Relaxed crystal structures

RhPtSi (F-43m), relaxed in r2SCAN:
{"group": "F-43m", "cell": {"a": 5.62}, "sites": [["Si", "4a", 0, 0, 0], ["Rh", "4c", 0.25, 0.25, 0.25], ["Pt", "4d", 0.75, 0.75, 0.75]]}

CoPtSi (F-43m), relaxed in r2SCAN:
{"group": "F-43m", "cell": {"a": 5.493}, "sites": [["Si", "4a", 0, 0, 0], ["Co", "4c", 0.25, 0.25, 0.25], ["Pt", "4d", 0.75, 0.75, 0.75]]}

IrPtSi (P4/nmm), relaxed in r2SCAN:
{"group": "P4/nmm", "origin": 2, "cell": {"a": 4.001, "c": 5.627}, "sites": [["Si", "2c", 0.25, 0.25, 0.2325], ["Ir", "2a", 0.75, 0.25, 0], ["Pt", "2b", 0.75, 0.25, 0.5]]}
